Relaxed structures: P63/mmc InSe(0001) on P-4m2 AlGaAs2(100) [zincblende (110)]

10 cells of InSe(0001) on 6 of AlGaAs2(100), with [1-100] along [011]; the film is strained by −0.5% and −2.6% in the plane and +1.1% along its normal. The learned potential PET-MAD placed the film on the substrate, for up to three pairs of terminations. DFT then relaxed up to 6 Å on each side of the interface, with the rest of the substrate held and the rest of the film rigid, and the same atoms of each slab alone.

The strained slab of P63/mmc InSe(0001) alone (60 In and 60 Se atoms), relaxed in r2SCAN+rVV10:
120
Lattice="3.9959 5.6719 0 -15.9836 11.3438 0 0 0 35.84" pbc="T T F"
Se -2.583 2.551 6.675
Se 1.013 4.252 6.675
Se -5.779 4.819 6.675
Se -2.183 6.521 6.675
Se -8.976 7.088 6.675
Se -5.38 8.79 6.675
Se -12.173 9.357 6.675
Se -8.577 11.058 6.675
Se -15.37 11.626 6.675
Se -11.773 13.327 6.675
In -0.306 2.375 7.979
In -3.503 4.644 7.979
In 0.093 6.345 7.979
In -6.7 6.913 7.979
In -3.104 8.614 7.979
In -9.897 9.181 7.979
In -6.3 10.883 7.979
In -13.093 11.45 7.979
In -9.497 13.152 7.979
In -12.694 15.42 7.979
In -0.314 2.38 10.768
In -3.51 4.648 10.768
In 0.086 6.35 10.768
In -6.707 6.917 10.768
In -3.111 8.619 10.768
In -9.904 9.186 10.768
In -6.308 10.887 10.768
In -13.101 11.454 10.768
In -9.504 13.156 10.768
In -12.701 15.425 10.768
Se -2.593 2.555 12.066
Se 1.003 4.257 12.066
Se -5.79 4.824 12.066
Se -2.193 6.526 12.066
Se -8.986 7.093 12.066
Se -5.39 8.794 12.066
Se -12.183 9.361 12.066
Se -8.587 11.063 12.066
Se -15.38 11.63 12.066
Se -11.784 13.332 12.066
Se -0.312 2.379 15.22
Se -3.509 4.648 15.22
Se 0.087 6.35 15.22
Se -6.706 6.917 15.22
Se -3.109 8.618 15.22
Se -9.902 9.186 15.22
Se -6.306 10.887 15.22
Se -13.099 11.454 15.22
Se -9.503 13.156 15.22
Se -12.7 15.425 15.22
In -2.59 2.556 16.521
In 1.006 4.257 16.521
In -5.787 4.824 16.521
In -2.191 6.526 16.521
In -8.984 7.093 16.521
In -5.388 8.795 16.521
In -12.181 9.362 16.521
In -8.584 11.063 16.521
In -15.377 11.631 16.521
In -11.781 13.332 16.521
In -2.589 2.554 19.312
In 1.007 4.256 19.312
In -5.785 4.823 19.312
In -2.189 6.525 19.312
In -8.982 7.092 19.312
In -5.386 8.793 19.312
In -12.179 9.361 19.312
In -8.583 11.062 19.312
In -15.376 11.629 19.312
In -11.779 13.331 19.312
Se -0.312 2.379 20.616
Se -3.509 4.648 20.616
Se 0.087 6.35 20.616
Se -6.706 6.917 20.616
Se -3.109 8.618 20.616
Se -9.902 9.185 20.616
Se -6.306 10.887 20.616
Se -13.099 11.454 20.616
Se -9.503 13.156 20.616
Se -12.7 15.425 20.616
Se -2.594 2.55 23.772
Se 1.002 4.252 23.772
Se -5.791 4.819 23.772
Se -2.195 6.52 23.772
Se -8.988 7.088 23.772
Se -5.391 8.789 23.772
Se -12.185 9.356 23.772
Se -8.588 11.058 23.772
Se -15.381 11.625 23.772
Se -11.785 13.327 23.772
In -0.316 2.374 25.073
In -3.513 4.643 25.073
In 0.083 6.345 25.073
In -6.71 6.912 25.073
In -3.113 8.613 25.073
In -9.906 9.181 25.073
In -6.31 10.882 25.073
In -13.103 11.449 25.073
In -9.507 13.151 25.073
In -12.704 15.42 25.073
In -0.319 2.374 27.862
In -3.516 4.643 27.862
In 0.081 6.345 27.862
In -6.712 6.912 27.862
In -3.116 8.614 27.862
In -9.909 9.181 27.862
In -6.313 10.882 27.862
In -13.106 11.449 27.862
In -9.509 13.151 27.862
In -12.706 15.42 27.862
Se -2.597 2.551 29.165
Se 0.999 4.253 29.165
Se -5.793 4.82 29.165
Se -2.197 6.521 29.165
Se -8.99 7.089 29.165
Se -5.394 8.79 29.165
Se -12.187 9.357 29.165
Se -8.591 11.059 29.165
Se -15.384 11.626 29.165
Se -11.787 13.328 29.165

The interface (36 Al, 72 As, 36 Ga, 60 In and 60 Se atoms), relaxed in r2SCAN+rVV10:
264
Lattice="3.9959 5.6719 0 -15.9836 11.3438 0 0 0 61.44" pbc="T T F"
As -0.009 1.241 6.597
As -8.001 6.913 6.597
As -4.005 6.913 6.597
As -0.009 6.913 6.597
As -11.997 12.585 6.597
As -8.001 12.585 6.597
Al -2.006 2.427 7.254
Al -9.998 8.099 7.254
Al -6.002 8.099 7.254
Al -2.007 8.099 7.254
Al -13.994 13.771 7.254
Al -9.998 13.771 7.254
Ga 0 0.022 8.744
Ga -7.992 5.694 8.744
Ga -3.996 5.694 8.744
Ga 0 5.694 8.744
Ga -11.988 11.365 8.744
Ga -7.992 11.366 8.744
As -5.995 4.26 8.836
As -1.999 4.26 8.836
As 1.997 4.26 8.836
As -13.987 9.932 8.836
As -9.991 9.932 8.836
As -5.995 9.932 8.836
As -0.003 1.405 10.811
Al -2 2.828 10.836
As -7.995 7.076 10.811
As -3.999 7.076 10.811
As -0.003 7.076 10.811
Al -9.992 8.499 10.836
Al -5.996 8.499 10.836
Al -2 8.499 10.836
As -11.991 12.748 10.811
As -7.995 12.748 10.811
Al -13.988 14.171 10.836
Al -9.992 14.171 10.836
Ga 0 0 12.822
As -1.998 4.251 12.822
As 1.998 4.251 12.822
Ga -7.992 5.672 12.822
Ga -3.996 5.672 12.822
Ga 0 5.672 12.822
As -9.99 9.923 12.822
As -5.994 9.923 12.822
As -1.998 9.923 12.822
Ga -11.988 11.344 12.822
Ga -7.992 11.344 12.822
As -9.99 15.595 12.822
As 0 1.421 14.82
Al -1.998 2.836 14.82
Al 1.998 2.836 14.82
As -7.992 7.093 14.82
As -3.996 7.093 14.82
As 0 7.093 14.82
Al -9.99 8.508 14.82
Al -5.994 8.508 14.82
Al -1.998 8.508 14.82
As -11.988 12.765 14.82
As -7.992 12.765 14.82
Al -9.99 14.18 14.82
Ga 0 0 16.818
As -1.998 4.251 16.818
As 1.998 4.251 16.818
Ga -7.992 5.672 16.818
Ga -3.996 5.672 16.818
Ga 0 5.672 16.818
As -9.99 9.923 16.818
As -5.994 9.923 16.818
As -1.998 9.923 16.818
Ga -11.988 11.344 16.818
Ga -7.992 11.344 16.818
As -9.99 15.595 16.818
As 0 1.421 18.816
Al -1.998 2.836 18.816
Al 1.998 2.836 18.816
As -7.992 7.093 18.816
As -3.996 7.093 18.816
As 0 7.093 18.816
Al -9.99 8.508 18.816
Al -5.994 8.508 18.816
Al -1.998 8.508 18.816
As -11.988 12.765 18.816
As -7.992 12.765 18.816
Al -9.99 14.18 18.816
Ga 0 0 20.814
As -1.998 4.251 20.814
As 1.998 4.251 20.814
Ga -7.992 5.672 20.814
Ga -3.996 5.672 20.814
Ga 0 5.672 20.814
As -9.99 9.923 20.814
As -5.994 9.923 20.814
As -1.998 9.923 20.814
Ga -11.988 11.344 20.814
Ga -7.992 11.344 20.814
As -9.99 15.595 20.814
As 0 1.421 22.811
Al -1.998 2.836 22.811
Al 1.998 2.836 22.811
As -7.992 7.093 22.811
As -3.996 7.093 22.811
As 0 7.093 22.811
Al -9.99 8.508 22.811
Al -5.994 8.508 22.811
Al -1.998 8.508 22.811
As -11.988 12.765 22.811
As -7.992 12.765 22.811
Al -9.99 14.18 22.811
As -2 4.228 24.838
As 1.997 4.224 24.839
Ga -3.994 5.664 24.793
Ga 0.003 5.658 24.792
Ga 3.992 5.663 24.793
As -9.995 9.899 24.83
As -5.993 9.902 24.832
As -1.996 9.901 24.828
Ga -11.991 11.333 24.792
Ga -7.993 11.33 24.79
Ga -3.992 11.334 24.79
As -9.995 15.574 24.828
As -0.003 1.444 26.791
As -7.982 7.116 26.785
As -3.988 7.111 26.794
As 0.007 7.102 26.794
As -11.99 12.777 26.795
As -7.999 12.776 26.789
Al -1.999 2.861 26.907
Al 1.997 2.857 26.91
Al -9.993 8.518 26.883
Al -5.984 8.534 26.896
Al -1.985 8.525 26.884
Al -9.996 14.2 26.886
Ga -3.979 10.945 28.342
Ga -3.986 5.269 28.357
Ga 0 5.268 28.367
Ga -11.991 10.931 28.352
Ga -7.999 10.934 28.351
Ga -12.003 16.62 28.351
As -1.997 4.088 29.048
As 1.996 4.089 29.047
As -9.996 9.737 29.02
As -5.982 9.78 29.021
As -1.985 9.752 29.015
As -10.008 15.437 29.01
Se 3.556 5.797 32.326
Se -3.274 6.349 32.319
Se 0.326 8.044 32.318
Se -6.053 12.591 32.332
Se -12.822 13.159 32.321
Se -0.059 4.087 32.352
Se -6.483 8.597 32.386
Se -2.897 10.326 32.398
Se -9.638 10.913 32.39
Se -9.222 14.861 32.397
In -1.392 2.205 33.634
In 2.232 3.909 33.625
In -4.582 4.466 33.633
In -0.995 6.18 33.64
In -14.149 11.302 33.649
In -7.806 6.742 33.694
In -4.199 8.418 33.663
In -10.939 9.006 33.668
In -7.355 10.723 33.666
In -10.57 12.997 33.679
In -1.381 2.207 36.43
In 2.221 3.909 36.426
In -4.574 4.476 36.429
In -0.983 6.18 36.433
In -4.177 8.444 36.442
In -10.964 9.012 36.443
In -7.371 10.718 36.443
In -14.167 11.286 36.436
In -10.573 12.986 36.449
In -7.779 6.747 36.456
Se -0.061 4.085 37.738
Se 3.535 5.787 37.738
Se -3.258 6.354 37.738
Se 0.338 8.056 37.738
Se -6.455 8.623 37.738
Se -2.858 10.324 37.738
Se -9.651 10.891 37.738
Se -6.055 12.593 37.738
Se -12.848 13.16 37.738
Se -9.252 14.862 37.738
Se -1.377 2.208 40.893
Se 2.22 3.909 40.893
Se -4.574 4.476 40.893
Se -0.977 6.178 40.893
Se -7.77 6.745 40.893
Se -4.174 8.447 40.893
Se -10.967 9.014 40.893
Se -7.371 10.715 40.893
Se -14.164 11.283 40.893
Se -10.567 12.984 40.893
In -0.059 4.086 42.193
In 3.538 5.787 42.193
In -3.255 6.354 42.193
In 0.341 8.056 42.193
In -6.452 8.623 42.193
In -2.856 10.325 42.193
In -9.649 10.892 42.193
In -6.053 12.593 42.193
In -12.846 13.161 42.193
In -9.249 14.862 42.193
In -0.057 4.084 44.984
In 3.539 5.786 44.984
In -3.254 6.353 44.984
In 0.343 8.055 44.984
In -6.45 8.622 44.984
In -2.854 10.323 44.984
In -9.647 10.891 44.984
In -6.051 12.592 44.984
In -12.844 13.159 44.984
In -9.248 14.861 44.984
Se -1.377 2.208 46.288
Se 2.22 3.909 46.288
Se -4.574 4.476 46.288
Se -0.977 6.178 46.288
Se -7.77 6.745 46.288
Se -4.174 8.447 46.288
Se -10.967 9.014 46.288
Se -7.371 10.715 46.288
Se -14.164 11.283 46.288
Se -10.567 12.984 46.288
Se -0.063 4.08 49.444
Se 3.534 5.782 49.444
Se -3.259 6.349 49.444
Se 0.337 8.05 49.444
Se -6.456 8.617 49.444
Se -2.86 10.319 49.444
Se -9.653 10.886 49.444
Se -6.056 12.588 49.444
Se -12.85 13.155 49.444
Se -9.253 14.857 49.444
In -1.381 2.203 50.745
In 2.215 3.904 50.745
In -4.578 4.471 50.745
In -0.981 6.173 50.745
In -7.774 6.74 50.745
In -4.178 8.442 50.745
In -10.971 9.009 50.745
In -7.375 10.71 50.745
In -14.168 11.278 50.745
In -10.572 12.979 50.745
In -1.383 2.203 53.534
In 2.213 3.904 53.534
In -4.58 4.472 53.534
In -0.984 6.173 53.534
In -7.777 6.74 53.534
In -4.181 8.442 53.534
In -10.974 9.009 53.534
In -7.377 10.711 53.534
In -14.17 11.278 53.534
In -10.574 12.979 53.534
Se -0.065 4.081 54.837
Se 3.531 5.783 54.837
Se -3.262 6.35 54.837
Se 0.334 8.051 54.837
Se -6.458 8.619 54.837
Se -2.862 10.32 54.837
Se -9.655 10.887 54.837
Se -6.059 12.589 54.837
Se -12.852 13.156 54.837
Se -9.256 14.858 54.837
